Relaxed structures: Fd-3m Si(110) on R-3 Y6WO12(10-11)

4 cells of Si(110) on 2 of Y6WO12(10-11), with [1-12] along [1-10-1]; the film is strained by +1.3% and −3.6% in the plane and +0.8% along its normal. The learned potential PET-MAD placed the film on the substrate, for up to three pairs of terminations. DFT then relaxed up to 6 Å on each side of the interface, with the rest of the substrate held and the rest of the film rigid, and the same atoms of each slab alone.

The interface (H8O72Si96W6Y36), relaxed in r2SCAN+rVV10:
218
Lattice="6.4185 0 0 -1.9337 12.6905 0 0 0 56" pbc="T T F"
O 4.346 0.908 7.067
O 3.379 7.253 7.067
O 0.567 2.704 7.183
O -0.4 9.049 7.183
Y 2.611 1.9 7.453
Y 1.644 8.245 7.453
O 3.005 4.144 7.931
O 2.038 10.489 7.931
Y 0.796 4.567 8.1
Y -0.17 10.912 8.1
O 1.367 0.31 8.378
O 0.4 6.656 8.378
Y 5.761 1.414 8.524
Y 4.794 7.759 8.524
O 5.439 3.817 9.294
O 4.472 10.162 9.294
O 3.285 2.219 9.615
O 2.318 8.564 9.615
W 3.622 4.142 9.72
W 2.655 10.488 9.72
O 3.789 6.002 9.897
O 2.822 12.347 9.897
O 1.663 4.468 10.167
O 0.696 10.813 10.167
Y 2.201 0.444 10.6
Y 1.234 6.79 10.6
O 0.281 1.538 10.692
O -0.686 7.883 10.692
Y 0.053 3.515 11.63
O 4.097 3.985 11.578
Y -0.914 9.86 11.63
O 3.13 10.331 11.578
Y 5.477 0.178 12.108
Y 4.51 6.523 12.108
O 0.095 5.676 12.229
O -0.872 12.021 12.229
O 3.373 0.828 12.375
O 2.406 7.173 12.375
O 5.596 2.142 13.226
O 4.63 8.487 13.226
O 1.489 3.639 13.372
O 0.522 9.984 13.372
Y 3.493 2.792 13.493
Y 2.526 9.137 13.493
Y 1.546 5.776 13.964
Y 0.579 12.121 13.964
O 3.923 5.354 14.076
O 2.956 11.7 14.076
O 2.241 1.416 14.819
O 1.274 7.761 14.819
Y 0.317 2.59 15.029
Y -0.649 8.935 15.029
O -0.076 4.934 15.463
O -1.043 11.28 15.463
O 4.267 3.307 15.723
O 3.3 9.653 15.723
W 4.485 5.22 15.923
W 3.518 11.565 15.923
O 5.669 0.787 16.122
O 4.702 7.132 16.122
O 2.627 5.505 16.383
O 1.66 11.851 16.383
Y 3.2 1.505 16.817
Y 2.234 7.85 16.817
O 1.277 2.679 17.026
O 0.31 9.024 17.026
O 5.047 5.086 17.77
O 4.08 11.431 17.77
Y 1.006 4.664 17.882
Y 0.039 11.01 17.882
Y 0.025 1.303 18.353
Y -0.942 7.648 18.353
O 2.029 0.456 18.474
O 1.062 6.801 18.474
O 4.34 1.953 18.62
O 3.373 8.298 18.62
O 0.145 3.267 19.471
O -0.822 9.612 19.471
O 2.475 4.737 19.598
O 1.522 11.082 19.586
Y 4.471 3.913 19.757
Y 3.515 10.257 19.784
Y 3.488 0.558 20.212
Y 2.512 6.906 20.216
O 5.798 0.102 20.326
O 4.858 6.402 20.259
O 3.273 2.523 21.167
Y 1.329 3.671 21.221
O 2.302 8.891 21.189
Y 0.365 10.09 21.211
O -0.166 12.377 21.497
O 0.873 5.966 21.591
O 5.12 4.446 22.075
W 5.41 6.319 22.125
W 6.41 0.008 22.19
O -0.84 8.314 22.158
O 4.21 10.803 22.155
O 0.07 2.002 22.322
O 3.561 6.706 22.621
O 4.515 0.304 22.703
Y 4.221 2.636 23.203
O 2.189 3.747 23.276
Y 3.227 9.057 23.259
O 1.254 10.17 23.291
O 0.828 0.075 23.847
O -0.257 6.39 23.808
Y 1.976 5.782 23.946
Y -0.025 8.655 24.199
Y 1.074 12.104 24.226
Y 0.958 2.369 24.448
O 2.837 1.524 25.017
O 1.806 7.806 24.996
O 5.426 1.946 25.054
O 4.411 8.409 25.076
Si 3.261 11.47 26.235
Si 3.324 4.469 26.311
Si -0.864 10.804 26.366
Si 5.225 1.145 26.542
Si 0.973 4.936 26.456
Si 1.023 7.345 26.5
Si 3.193 2.13 26.626
Si -1.241 8.488 26.589
Si 2.259 10.757 28.274
Si 2.027 1.194 28.416
Si -0.102 2.018 28.423
Si -0.041 4.359 28.445
Si 4.211 5.15 28.357
Si 4.224 7.491 28.446
Si 2.08 8.382 28.352
Si 0.079 11.541 28.366
Si 5.244 1.167 30.324
Si 3.105 2.024 30.324
Si 3.178 4.375 30.313
Si 1.021 5.198 30.338
Si 1.066 7.555 30.309
Si -1.091 8.378 30.323
Si -0.99 10.733 30.298
Si 3.247 11.5 30.285
Si 2.047 1.199 32.248
Si -0.113 2.013 32.248
Si -0.041 4.371 32.248
Si 4.218 5.186 32.248
Si 4.289 7.544 32.248
Si 2.13 8.358 32.248
Si 2.201 10.717 32.248
Si 0.042 11.531 32.248
Si 5.256 1.199 34.184
Si 3.097 2.013 34.184
Si 3.168 4.371 34.184
Si 1.009 5.186 34.184
Si 1.08 7.544 34.184
Si -1.079 8.358 34.184
Si -1.008 10.717 34.184
Si 3.251 11.531 34.184
Si 2.047 1.199 36.12
Si -0.113 2.013 36.12
Si -0.041 4.371 36.12
Si 4.218 5.186 36.12
Si 4.289 7.544 36.12
Si 2.13 8.358 36.12
Si 2.201 10.717 36.12
Si 0.042 11.531 36.12
Si 5.256 1.199 38.055
Si 3.097 2.013 38.055
Si 3.168 4.371 38.055
Si 1.009 5.186 38.055
Si 1.08 7.544 38.055
Si -1.079 8.358 38.055
Si -1.008 10.717 38.055
Si 3.251 11.531 38.055
Si 2.047 1.199 39.991
Si -0.113 2.013 39.991
Si -0.041 4.371 39.991
Si 4.218 5.186 39.991
Si 4.289 7.544 39.991
Si 2.13 8.358 39.991
Si 2.201 10.717 39.991
Si 0.042 11.531 39.991
Si 5.256 1.199 41.927
Si 3.097 2.013 41.927
Si 3.168 4.371 41.927
Si 1.009 5.186 41.927
Si 1.08 7.544 41.927
Si -1.079 8.358 41.927
Si -1.008 10.717 41.927
Si 3.251 11.531 41.927
Si 2.049 1.196 43.856
Si -0.109 2.012 43.855
Si -0.039 4.369 43.856
Si 4.221 5.185 43.855
Si 4.291 7.541 43.856
Si 2.133 8.358 43.855
Si 2.203 10.714 43.856
Si 0.045 11.53 43.855
Si 5.263 1.194 45.785
Si 3.1 2.011 45.784
Si 3.175 4.366 45.785
Si 1.012 5.184 45.784
Si 1.087 7.539 45.785
Si -1.076 8.357 45.784
Si -1.001 10.711 45.785
Si 3.254 11.529 45.784
Si 2.051 1.185 47.707
Si -0.106 2.022 47.706
Si -0.037 4.358 47.707
Si 4.224 5.194 47.706
Si 4.294 7.531 47.707
Si 2.136 8.367 47.706
Si 2.206 10.703 47.707
Si 0.048 11.539 47.706
H 5.547 1.56 48.904
H 2.814 1.651 48.906
H 3.459 4.732 48.904
H 0.726 4.823 48.906
H 1.371 7.905 48.904
H 5.056 7.996 48.906
H -0.717 11.078 48.904
H 2.968 11.168 48.906

The strained slab of Fd-3m Si(110) alone (H8Si96), relaxed in r2SCAN+rVV10:
104
Lattice="6.4185 0 0 -1.9337 12.6905 0 0 0 35.84" pbc="T T F"
Si 2.813 2.055 6.559
Si 0.726 5.227 6.559
Si 5.056 8.4 6.559
Si 2.968 11.573 6.559
Si 4.778 1.108 7.303
Si 2.69 4.28 7.303
Si 0.602 7.453 7.303
Si -1.486 10.625 7.303
Si 2.09 1.204 8.68
Si 0.002 4.376 8.68
Si 4.332 7.549 8.681
Si 2.244 10.722 8.681
Si -0.097 2.033 8.764
Si 4.234 5.205 8.764
Si 2.146 8.378 8.764
Si 0.057 11.55 8.764
Si 5.246 1.212 10.7
Si 3.072 2.025 10.67
Si 3.158 4.384 10.7
Si 0.984 5.197 10.67
Si 1.071 7.556 10.7
Si -1.103 8.37 10.67
Si -1.018 10.729 10.7
Si 3.227 11.543 10.67
Si 2.04 1.219 12.629
Si -0.119 2.033 12.629
Si -0.048 4.392 12.629
Si 4.211 5.206 12.629
Si 4.283 7.564 12.629
Si 2.123 8.378 12.629
Si 2.195 10.737 12.629
Si 0.035 11.551 12.629
Si 5.249 1.219 14.565
Si 3.09 2.033 14.565
Si 3.162 4.392 14.565
Si 1.002 5.206 14.565
Si 1.073 7.564 14.565
Si -1.086 8.378 14.565
Si -1.015 10.737 14.565
Si 3.244 11.551 14.565
Si 2.04 1.219 16.501
Si -0.119 2.033 16.501
Si -0.048 4.392 16.501
Si 4.211 5.206 16.501
Si 4.283 7.564 16.501
Si 2.123 8.378 16.501
Si 2.195 10.737 16.501
Si 0.035 11.551 16.501
Si 5.249 1.219 18.436
Si 3.09 2.033 18.436
Si 3.162 4.392 18.436
Si 1.002 5.206 18.436
Si 1.073 7.564 18.436
Si -1.086 8.378 18.436
Si -1.015 10.737 18.436
Si 3.244 11.551 18.436
Si 2.04 1.219 20.372
Si -0.119 2.033 20.372
Si -0.048 4.392 20.372
Si 4.211 5.206 20.372
Si 4.283 7.564 20.372
Si 2.123 8.378 20.372
Si 2.195 10.737 20.372
Si 0.035 11.551 20.372
Si 5.249 1.219 22.308
Si 3.09 2.033 22.308
Si 3.162 4.392 22.308
Si 1.002 5.206 22.308
Si 1.073 7.564 22.308
Si -1.086 8.378 22.308
Si -1.015 10.737 22.308
Si 3.244 11.551 22.308
Si 2.042 1.216 24.237
Si -0.116 2.033 24.236
Si -0.046 4.389 24.237
Si 4.215 5.205 24.236
Si 4.285 7.561 24.237
Si 2.127 8.378 24.236
Si 2.196 10.734 24.237
Si 0.039 11.551 24.236
Si 5.257 1.214 26.166
Si 3.093 2.032 26.165
Si 3.168 4.386 26.166
Si 1.005 5.204 26.165
Si 1.081 7.559 26.166
Si -1.083 8.377 26.165
Si -1.008 10.732 26.166
Si 3.248 11.55 26.165
Si 2.045 1.206 28.088
Si -0.113 2.042 28.087
Si -0.043 4.378 28.088
Si 4.218 5.214 28.087
Si 4.287 7.551 28.088
Si 2.13 8.387 28.087
Si 2.199 10.723 28.088
Si 0.042 11.56 28.087
H 5.541 1.58 29.285
H 2.807 1.671 29.287
H 0.719 4.843 29.287
H 3.453 4.753 29.285
H 1.365 7.925 29.285
H 5.05 8.016 29.287
H -0.724 11.098 29.285
H 2.962 11.189 29.287

The interface (H8O72Si96W6Y36), relaxed in r2SCAN+rVV10:
218
Lattice="6.4185 0 0 -1.9337 12.6905 0 0 0 56" pbc="T T F"
O 5.461 5.698 6.736
O 4.495 12.043 6.736
O 3.87 2.606 7.013
O 2.904 8.952 7.013
Y 4.643 0.213 7.114
Y 3.676 6.558 7.114
O 2.247 1.038 8.146
O 2.632 4.826 8.136
O 1.28 7.383 8.146
O 1.666 11.171 8.136
W 2.546 2.84 8.209
W 1.58 9.185 8.209
O 0.691 3.163 8.346
O -0.276 9.508 8.346
Y 0.167 5.489 8.557
Y -0.8 11.834 8.557
O 5.541 0.441 8.998
O 4.575 6.786 8.998
O 3.304 2.874 9.882
O 2.337 9.22 9.882
Y 5.649 2.377 9.984
Y 4.682 8.722 9.984
O 5.543 4.525 10.435
Y 3.497 5.376 10.384
O 4.576 10.87 10.435
Y 2.53 11.722 10.384
O 1.397 6.01 10.651
O 0.43 12.355 10.651
O 4.669 0.988 11.527
O 3.702 7.333 11.527
O 0.583 2.51 11.68
O -0.384 8.855 11.68
Y 2.553 1.578 11.794
Y 1.586 7.923 11.794
Y 0.579 4.65 12.257
Y -0.388 10.995 12.257
O 2.956 4.229 12.37
O 1.989 10.574 12.37
O 1.274 0.291 13.113
O 0.307 6.636 13.113
Y 5.769 1.464 13.322
Y 4.802 7.81 13.322
O 5.376 3.809 13.757
O 4.409 10.154 13.757
O 3.3 2.182 14.017
O 2.334 8.527 14.017
W 3.518 4.095 14.216
W 2.551 10.44 14.216
O 3.735 6.007 14.416
O 2.769 12.352 14.416
O 1.66 4.38 14.676
O 0.693 10.726 14.676
Y 2.234 0.38 15.111
Y 1.267 6.725 15.111
O 0.31 1.553 15.32
O -0.657 7.899 15.32
O 4.08 3.96 16.063
O 3.113 10.306 16.063
Y 0.039 3.539 16.175
Y -0.928 9.884 16.175
Y 5.477 0.178 16.646
Y 4.51 6.523 16.646
O 0.095 5.676 16.767
O -0.872 12.021 16.767
O 3.373 0.828 16.913
O 2.406 7.173 16.913
O 5.596 2.142 17.764
O 4.63 8.487 17.764
O 1.489 3.639 17.91
O 0.522 9.984 17.91
Y 3.493 2.792 18.031
Y 2.526 9.137 18.031
Y 1.546 5.776 18.502
Y 0.579 12.121 18.502
O 3.923 5.354 18.614
O 2.956 11.7 18.614
O 2.241 1.416 19.358
O 1.274 7.761 19.358
Y 0.313 2.58 19.55
Y -0.667 8.906 19.576
O -0.103 4.915 19.973
O -1.054 11.253 19.988
O 4.252 3.324 20.331
O 3.245 9.65 20.253
W 4.466 5.259 20.466
W 3.516 11.555 20.476
O 4.654 7.16 20.639
O 5.65 0.753 20.705
O 2.601 5.534 20.827
O 1.628 11.867 20.874
Y 2.242 7.844 21.335
Y 3.184 1.531 21.368
O 1.246 2.593 21.517
O 0.168 8.967 21.689
Y 0.979 4.589 22.34
O 5.061 5.247 22.319
Y 0.062 11.054 22.27
O 4.104 11.305 22.311
Y 0.013 1.352 22.935
O 1.046 6.762 22.905
O 1.954 0.421 22.987
Y -0.902 7.59 23.052
O 3.416 8.284 23.183
O 4.282 1.821 23.261
O 2.645 4.693 23.625
O 1.528 11.02 23.822
O 0.117 3.252 23.859
Y 4.524 3.888 24.181
Y 3.404 10.197 24.355
Y 2.532 6.633 24.48
Y 3.364 0.347 24.658
O -0.961 9.171 24.905
O 3.534 12.382 25.189
O 4.512 5.905 25.334
Si -0.278 9.467 26.435
Si 1.913 8.668 26.639
Si 6.103 0.037 26.714
Si 3.607 2.996 26.733
Si 3.86 5.435 26.835
Si -0.148 11.817 26.757
Si 1.631 6.309 26.973
Si 5.782 2.299 27.144
Si 5.049 8.682 28.474
Si 2.871 9.496 28.611
Si 2.972 11.869 28.64
Si 4.945 6.326 28.702
Si 0.77 12.585 28.75
Si 2.789 2.243 28.793
Si 0.665 3.18 28.82
Si 0.677 5.512 28.873
Si -0.364 9.436 30.549
Si 3.908 5.514 30.645
Si 1.845 8.723 30.61
Si 4.004 12.628 30.625
Si 5.994 2.284 30.701
Si 3.85 3.15 30.664
Si 1.771 6.366 30.718
Si -0.258 11.79 30.679
Si 2.799 2.323 32.587
Si 0.639 3.137 32.586
Si 0.711 5.496 32.587
Si 4.97 6.31 32.586
Si 5.041 8.669 32.587
Si 2.882 9.483 32.586
Si 2.953 11.841 32.587
Si 0.794 12.655 32.586
Si 6.008 2.323 34.522
Si 3.848 3.137 34.522
Si 3.92 5.496 34.522
Si 1.76 6.31 34.522
Si 1.832 8.669 34.522
Si -0.328 9.483 34.522
Si -0.256 11.841 34.522
Si 4.003 12.655 34.522
Si 2.799 2.323 36.458
Si 0.639 3.137 36.458
Si 0.711 5.496 36.458
Si 4.97 6.31 36.458
Si 5.041 8.669 36.458
Si 2.882 9.483 36.458
Si 2.953 11.841 36.458
Si 0.794 12.655 36.458
Si 6.008 2.323 38.394
Si 3.848 3.137 38.394
Si 3.92 5.496 38.394
Si 1.76 6.31 38.394
Si 1.832 8.669 38.394
Si -0.328 9.483 38.394
Si -0.256 11.841 38.394
Si 4.003 12.655 38.394
Si 2.799 2.323 40.33
Si 0.639 3.137 40.329
Si 0.711 5.496 40.33
Si 4.97 6.31 40.329
Si 5.041 8.669 40.33
Si 2.882 9.483 40.329
Si 2.953 11.841 40.33
Si 0.794 12.655 40.329
Si 6.008 2.323 42.265
Si 3.848 3.137 42.265
Si 3.92 5.496 42.265
Si 1.76 6.31 42.265
Si 1.832 8.669 42.265
Si -0.328 9.483 42.265
Si -0.256 11.841 42.265
Si 4.003 12.655 42.265
Si 2.801 2.321 44.194
Si 0.643 3.137 44.193
Si 0.713 5.493 44.194
Si 4.973 6.31 44.193
Si 5.043 8.666 44.194
Si 2.885 9.482 44.193
Si 2.955 11.838 44.194
Si 0.797 12.655 44.193
Si 6.015 2.318 46.123
Si 3.852 3.136 46.122
Si 3.927 5.491 46.123
Si 1.764 6.309 46.122
Si 1.839 8.663 46.123
Si -0.324 9.481 46.122
Si -0.249 11.836 46.123
Si 4.006 12.654 46.122
Si 2.803 2.31 48.046
Si 0.646 3.146 48.044
Si 0.715 5.483 48.046
Si 4.976 6.319 48.044
Si 5.046 8.655 48.046
Si 2.888 9.491 48.044
Si 2.958 11.828 48.046
Si 0.8 12.664 48.044
H -0.119 2.684 49.243
H 3.566 2.775 49.244
H 1.478 5.948 49.244
H 4.211 5.857 49.243
H 2.123 9.03 49.243
H -0.61 9.12 49.244
H 0.035 12.202 49.243
H 3.72 12.293 49.244

The interface (H8O72Si96W6Y36), relaxed in r2SCAN+rVV10:
218
Lattice="6.4185 0 0 -1.9337 12.6905 0 0 0 56" pbc="T T F"
O 3.315 2.957 6.889
O 2.348 9.302 6.889
Y 5.414 2.535 7.014
Y 4.447 8.88 7.014
O 5.459 4.581 7.466
Y 3.364 5.119 7.514
O 4.492 10.927 7.466
Y 2.397 11.464 7.514
O 1.437 6.046 7.6
O 0.47 12.392 7.6
O 4.743 0.945 8.342
O 3.776 7.29 8.342
Y 2.533 1.624 8.595
O 0.517 2.553 8.589
Y 1.567 7.969 8.595
O -0.449 8.898 8.589
Y 0.474 4.734 9.121
Y -0.493 11.079 9.121
O 2.845 4.269 9.409
O 1.878 10.614 9.409
O 1.267 0.323 10.078
O 0.3 6.669 10.078
Y 5.773 1.453 10.282
Y 4.806 7.798 10.282
O 5.351 3.812 10.707
O 4.385 10.157 10.707
O 3.323 2.181 10.949
O 2.356 8.526 10.949
W 3.497 4.072 11.22
W 2.53 10.417 11.22
O 3.741 6.007 11.387
O 2.774 12.352 11.387
O 1.683 4.374 11.742
O 0.716 10.72 11.742
Y 2.234 0.38 12.082
Y 1.267 6.725 12.082
O 0.31 1.553 12.291
O -0.657 7.899 12.291
O 4.08 3.96 13.034
O 3.113 10.306 13.034
Y 0.039 3.539 13.146
Y -0.928 9.884 13.146
Y 5.477 0.178 13.617
Y 4.51 6.523 13.617
O 0.095 5.676 13.739
O -0.872 12.021 13.739
O 3.373 0.828 13.884
O 2.406 7.173 13.884
O 5.596 2.142 14.736
O 4.63 8.487 14.736
O 1.489 3.639 14.881
O 0.522 9.984 14.881
Y 3.493 2.792 15.002
Y 2.526 9.137 15.002
Y 1.546 5.776 15.473
Y 0.579 12.121 15.473
O 3.923 5.354 15.585
O 2.956 11.7 15.585
O 2.241 1.416 16.329
O 1.274 7.761 16.329
Y 0.317 2.59 16.538
Y -0.649 8.935 16.538
O -0.076 4.934 16.973
O -1.043 11.28 16.973
O 4.267 3.307 17.233
O 3.3 9.653 17.233
W 4.485 5.22 17.432
W 3.518 11.565 17.432
O 5.669 0.787 17.632
O 4.702 7.132 17.632
O 2.627 5.505 17.892
O 1.66 11.851 17.892
Y 3.2 1.505 18.326
Y 2.234 7.85 18.326
O 1.277 2.679 18.536
O 0.31 9.024 18.536
O 5.047 5.086 19.279
O 4.08 11.431 19.279
Y 1.006 4.664 19.391
Y 0.039 11.01 19.391
Y 0.027 1.341 19.845
O 2.018 0.457 19.95
Y -0.952 7.691 19.86
O 1.035 6.809 19.967
O 4.337 1.975 20.121
O 3.353 8.309 20.14
O 0.171 3.281 21.042
O -0.788 9.612 21.043
Y 4.448 3.948 21.212
O 2.425 4.792 21.16
Y 3.493 10.273 21.246
O 1.466 11.097 21.156
O 5.794 -0.001 21.636
Y 3.434 0.55 21.69
O 4.77 6.393 21.737
Y 2.418 6.921 21.705
O 3.186 2.586 22.552
O 2.264 8.925 22.647
Y 1.279 3.767 22.935
Y 0.321 10.109 22.931
O 0.812 6.079 23.127
O -0.171 12.405 23.065
W 6.377 0.029 23.43
O 5.275 4.415 23.445
W 5.403 6.398 23.509
O 4.278 10.752 23.451
O 0.184 1.848 23.639
O -0.818 8.226 23.586
O 4.541 0.314 23.873
O 3.688 6.64 24.228
Y 4.406 2.519 24.309
Y 3.37 8.906 24.504
O 2.371 3.417 25.023
O 1.326 9.697 25.112
Si 0.203 6.856 26.256
Si -1.581 12.417 26.282
Si 0.52 9.237 26.489
Si 2.68 3.827 26.582
Si 4.812 10.141 26.705
Si 2.29 6.08 26.918
Si 4.88 3.056 26.968
Si 4.96 0.756 27.203
Si 1.316 0.633 28.37
Si 1.563 2.985 28.509
Si -0.523 6.217 28.483
Si 1.574 10.029 28.477
Si 3.676 7.005 28.569
Si 3.786 9.353 28.611
Si 1.536 12.386 28.574
Si -0.525 3.905 28.797
Si -1.553 12.518 30.431
Si 4.609 0.599 30.479
Si 2.578 3.785 30.483
Si 2.627 6.143 30.508
Si 0.465 6.999 30.48
Si 0.555 9.34 30.482
Si 4.811 10.156 30.529
Si 4.724 2.963 30.556
Si 1.438 0.627 32.435
Si 1.51 2.986 32.435
Si 5.769 3.8 32.435
Si -0.578 6.159 32.435
Si 3.681 6.973 32.435
Si 3.752 9.331 32.435
Si 1.593 10.145 32.435
Si 1.664 12.504 32.435
Si 4.648 0.627 34.371
Si 4.719 2.986 34.371
Si 2.559 3.8 34.371
Si 2.631 6.159 34.371
Si 0.471 6.973 34.371
Si 0.543 9.331 34.371
Si 4.802 10.145 34.371
Si -1.545 12.504 34.371
Si 1.438 0.627 36.307
Si 1.51 2.986 36.307
Si 5.769 3.8 36.307
Si -0.578 6.159 36.307
Si 3.681 6.973 36.307
Si 3.752 9.331 36.307
Si 1.593 10.145 36.307
Si 1.664 12.504 36.307
Si 4.648 0.627 38.242
Si 4.719 2.986 38.242
Si 2.559 3.8 38.242
Si 2.631 6.159 38.242
Si 0.471 6.973 38.242
Si 0.543 9.331 38.242
Si 4.802 10.145 38.242
Si -1.545 12.504 38.242
Si 1.438 0.627 40.178
Si 1.51 2.986 40.178
Si 5.769 3.8 40.178
Si -0.578 6.159 40.178
Si 3.681 6.973 40.178
Si 3.752 9.331 40.178
Si 1.593 10.145 40.178
Si 1.664 12.504 40.178
Si 4.648 0.627 42.114
Si 4.719 2.986 42.114
Si 2.559 3.8 42.114
Si 2.631 6.159 42.114
Si 0.471 6.973 42.114
Si 0.543 9.331 42.114
Si 4.802 10.145 42.114
Si -1.545 12.504 42.114
Si 1.442 0.627 44.042
Si 1.512 2.983 44.043
Si 5.772 3.8 44.042
Si -0.576 6.156 44.043
Si 3.684 6.972 44.042
Si 3.754 9.329 44.043
Si 1.596 10.145 44.042
Si 1.666 12.501 44.043
Si 4.651 0.626 45.971
Si 4.726 2.981 45.972
Si 2.563 3.799 45.971
Si 2.638 6.153 45.972
Si 0.475 6.971 45.971
Si 0.55 9.326 45.972
Si 4.805 10.144 45.971
Si -1.538 12.499 45.972
Si 1.445 0.636 47.893
Si 1.514 2.973 47.894
Si 5.775 3.809 47.893
Si -0.574 6.145 47.894
Si 3.687 6.981 47.893
Si 3.757 9.318 47.894
Si 1.599 10.154 47.893
Si 1.668 12.491 47.894
H 0.68 0.175 49.092
H 4.365 0.265 49.093
H 5.01 3.347 49.092
H 2.277 3.438 49.093
H 2.922 6.52 49.092
H 0.189 6.611 49.093
H 0.834 9.692 49.092
H 4.519 9.783 49.093
